Relaxed surfaces of SeFK2Rb (Pna21)

Miller indices refer to the conventional cell with roughly a = 7.5 Å, b = 7.3 Å, c = 10.2 Å. A slab's termination, or an adsorbate's site, needn't be the most stable one. Unless it was free, the lattice is the bulk crystal's, which may come from another functional.

A (010) slab (8 F, 16 K, 8 Rb and 8 Se atoms), relaxed in r2SCAN:
40
Lattice="7.3544 0 0 0 10.3027 0 0 0 30.5084" pbc="T T F"
Rb 4.91 10.29 8.215
K 4.855 5.136 8.433
F 7.179 5.139 9.501
F 7.265 10.289 9.628
K 0.155 2.554 9.88
K 0.173 7.722 9.877
Se 3.887 2.543 9.982
Se 3.869 7.728 9.976
Rb 2.005 5.133 11.293
K 2.071 10.292 11.274
Rb 5.751 5.138 11.848
K 5.786 10.292 11.763
F 3.728 10.289 13.28
Se 0.122 2.528 13.374
K 3.694 2.557 13.417
Se 0.116 7.749 13.372
K 3.698 7.721 13.406
F 3.636 5.141 13.522
K 1.532 5.143 14.96
Rb 1.789 10.289 15.134
Rb 5.467 10.289 15.375
K 5.209 5.143 15.549
F 7.313 5.141 16.987
Se 3.799 2.528 17.135
K 0.017 2.557 17.091
K 0.021 7.721 17.102
Se 3.793 7.749 17.137
F 0.051 10.289 17.229
Rb 2.074 5.138 18.661
K 2.109 10.292 18.745
Rb 5.683 5.133 19.215
K 5.748 10.292 19.234
Se 0.209 2.543 20.527
Se 0.191 7.728 20.533
K 3.832 2.554 20.629
K 3.85 7.722 20.632
F 3.588 10.289 20.88
F 3.502 5.139 21.008
K 1.178 5.136 22.076
Rb 1.233 10.29 22.293

A (100) slab (8 F, 16 K, 8 Rb and 8 Se atoms), relaxed in r2SCAN with the first 16 atoms held:
40
Lattice="7.4775 0 0 0 10.3027 0 0 0 30.3212" pbc="T T F"
Se 7.452 2.628 13.162
F 3.629 5.151 13.286
K 3.341 7.738 13.27
F 3.848 0 13.358
K 4.137 2.587 13.374
Se 0.026 7.779 13.482
K 1.658 4.889 14.92
Rb 1.696 0.271 15.017
Rb 5.435 5.422 15.304
K 5.397 10.041 15.401
Se 3.765 2.628 16.839
K 0.398 7.738 16.947
F 7.368 0 17.035
F 0.11 5.151 16.963
K 7.079 2.587 17.052
Se 3.713 7.779 17.159
Rb 4.929 5.24 8.143
K 4.891 10.254 8.422
F 7.373 5.202 9.468
F 7.206 10.263 9.558
K 7.342 2.587 9.792
K 0.369 7.742 9.8
Se 3.967 2.604 9.855
Se 3.751 7.742 9.946
K 2.049 4.941 11.179
Rb 2.006 0.217 11.27
Rb 5.795 5.358 11.681
K 5.849 10.144 11.79
K 2.11 4.992 18.531
Rb 2.056 0.207 18.64
Rb 5.745 5.368 19.052
K 5.787 10.093 19.142
Se 0.012 2.59 20.376
K 4.108 2.59 20.521
K 3.604 7.738 20.529
Se 0.228 7.755 20.466
F 3.467 5.112 20.763
F 3.634 0.05 20.853
K 1.152 5.103 21.899
Rb 1.191 0.088 22.178

A (112) slab (12 F, 24 K, 12 Rb and 12 Se atoms), relaxed in r2SCAN with the first 20 atoms held:
60
Lattice="10.4881 0 0 0.174 14.7008 0 0 0 26.585" pbc="T T F"
K 2.39 0.33 11.634
K 7.763 10.975 11.625
K 7.749 3.572 11.677
K 3.116 7.648 11.667
Rb 0.153 5.58 12.95
Se 5.237 1.993 13.171
Se 10.444 1.967 13.196
F 2.892 13.034 13.229
F 2.856 5.647 13.265
Se 5.549 9.181 13.331
Rb 0.195 12.611 13.264
F 7.98 12.925 13.337
K 5.444 13.373 13.263
F 7.944 5.538 13.373
Se 0.268 9.155 13.356
K 5.392 5.566 13.712
K 8.244 7.633 14.908
Rb 3.02 10.914 14.931
K 8.23 0.23 14.96
Rb 2.485 3.537 14.958
K 7.973 4.629 8.251
K 2.73 6.723 8.275
K 8.253 11.93 8.289
K 2.871 14.021 8.321
Rb 5.472 9.285 9.347
F 8.039 2.335 9.435
F 2.633 1.665 9.481
F 2.792 9.023 9.54
F 8.163 9.652 9.479
Rb 5.338 1.853 9.563
Se 0.157 5.615 9.625
K 0.124 2.258 9.681
Se 5.358 5.644 9.742
Se 5.542 12.912 9.743
Se 0.354 12.873 9.813
K 0.231 9.3 9.907
Rb 8.093 0.039 11.167
K 2.953 3.933 11.186
Rb 7.946 7.366 11.227
K 2.995 11.268 11.156
K 8.07 3.86 15.398
K 2.56 7.275 15.405
K 7.814 11.216 15.359
K 2.729 14.631 15.393
Se 5.35 12.96 16.744
Rb 5.306 1.899 16.775
Se 0.127 5.481 16.773
K 0.131 9.491 16.802
Se 0.153 12.961 16.772
Se 5.329 5.532 16.938
K 0.055 1.906 17.015
Rb 5.371 9.061 16.961
F 8.012 1.642 17.062
F 8.097 9.026 17.053
F 2.59 2.094 17.209
F 2.675 9.529 17.207
K 2.705 4.464 18.342
K 2.757 11.903 18.283
Rb 8.069 6.641 18.467
Rb 7.992 13.973 18.461

A (111) slab (12 F, 24 K, 12 Rb and 12 Se atoms), relaxed in r2SCAN with the first 24 atoms held:
60
Lattice="10.4881 0 0 5.331 11.5601 0 0 0 29.8559" pbc="T T F"
F 8.049 8.205 12.392
F 13.137 8.136 12.529
K 8.273 2.601 12.623
Rb 5.352 7.815 12.56
K 13.561 10.553 13.431
Se 5.425 4.567 13.746
Se 10.706 4.584 13.713
K 7.749 10.3 13.928
Rb 5.31 1.049 14.497
Rb 8.177 6.736 14.68
F 8.013 1.213 14.775
F 2.613 1.143 14.911
K 12.878 7.213 14.918
K 10.549 1.278 15.224
K 2.913 3.618 15.701
Se 5.237 9.278 15.846
Se 10.444 9.262 15.879
K 7.589 3.365 16.198
K 5.27 6.159 16.99
F 2.718 5.827 17.065
Rb 12.973 11.31 17.05
Rb 10.509 5.437 17.233
F 7.806 5.757 17.202
K 2.941 0.223 17.296
K 2.788 5.524 8.036
K 2.797 0.876 9.408
Se 5.284 6.74 9.427
Se 10.738 6.931 9.412
K 7.872 1.003 9.491
F 2.782 3.411 9.792
K 7.849 8.787 9.797
Rb 13.353 9.055 9.881
Rb 10.558 3.65 10.019
F 7.913 3.351 10.235
K 5.367 3.663 10.489
K 8.072 5.813 11.046
Se 0.079 0.133 11.126
Se 5.342 0.188 11.208
K 13.071 5.762 11.558
K 10.582 8.528 12.315
Rb 2.533 2.283 12.455
K 8.004 8.145 18.094
Se 5.285 2.175 18.503
Se 10.589 2.162 18.497
K 13.132 7.941 18.806
Rb 5.307 10.225 19.213
K 10.603 10.079 19.391
Rb 2.819 4.655 19.547
K 7.795 4.804 19.608
F 13.109 10.436 19.563
F 8.053 10.369 19.708
Se 5.418 6.927 20.235
K 7.922 1.344 20.302
Se 10.393 6.897 20.276
K 2.656 1.301 20.432
K 10.537 3.999 21.729
F 7.978 3.385 21.776
Rb 7.91 8.36 21.794
F 2.61 3.288 21.894
Rb 5.3 4.032 22.042
